Relaxed crystal structures

NiTi2O5 (Cmc21), relaxed in r2SCAN+U:
{"group": "Cmc2_1", "cell": {"a": 3.787, "b": 9.753, "c": 9.82}, "sites": [["Ni", "4a", 0, 0.1451, 0.56], ["Ti", "4a", 0, 0.1879, 0.2437], ["Ti", "4a", 0, 0.1351, 0.9385], ["O", "4a", 0, 0.7475, 0.258], ["O", "4a", 0, 0.0492, 0.1144], ["O", "4a", 0, 0.0459, 0.3757], ["O", "4a", 0, 0.2977, 0.071], ["O", "4a", 0, 0.3232, 0.4148]]}

NiTiO3 (Imm2), relaxed in r2SCAN+U:
{"group": "Imm2", "cell": {"a": 2.945, "b": 3.906, "c": 9.196}, "sites": [["Ni", "2a", 0, 0, 0], ["Ti", "2a", 0, 0, 0.6925], ["O", "2b", 0, 0.5, 0.048], ["O", "2b", 0, 0.5, 0.658], ["O", "2b", 0, 0.5, 0.3338]]}

NiTiO3 (P1), relaxed in r2SCAN+U:
{"group": "P1", "cell": {"a": 4.986, "b": 5.09, "c": 7.152, "alpha": 83.39, "beta": 85.1, "gamma": 119.15}, "sites": [["Ni", "1a", 0.601, 0.267, 0.198], ["Ni", "1a", 0.8439, 0.8443, 0.5417], ["Ni", "1a", 0.0883, 0.4192, 0.8551], ["Ti", "1a", 0.9342, 0.9195, 0.1401], ["Ti", "1a", 0.1901, 0.5194, 0.4567], ["Ti", "1a", 0.452, 0.1045, 0.7926], ["O", "1a", 0.691, 0.041, 0.0035], ["O", "1a", 0.3205, 0.2651, 0.0091], ["O", "1a", 0.9889, 0.6707, 0.0092], ["O", "1a", 0.195, 0.8717, 0.3441], ["O", "1a", 0.9174, 0.2173, 0.3403], ["O", "1a", 0.5754, 0.5949, 0.3374], ["O", "1a", 0.1677, 0.1748, 0.6655], ["O", "1a", 0.8121, 0.445, 0.664], ["O", "1a", 0.4376, 0.7891, 0.6754]]}

NiTiO3 (C2), relaxed in r2SCAN+U:
{"group": "C2", "cell": {"a": 5.071, "b": 8.955, "c": 5.011, "beta": 107.86}, "sites": [["Ni", "2a", 0, 0, 0], ["Ni", "2b", 0, 0.8383, 0.5], ["Ti", "2a", 0, 0.3276, 0], ["Ti", "2a", 0, 0.6561, 0], ["O", "4c", 0.2258, 0.4904, 0.2174], ["O", "4c", 0.2492, 0.1794, 0.2219], ["O", "4c", 0.2282, 0.8203, 0.2187]]}
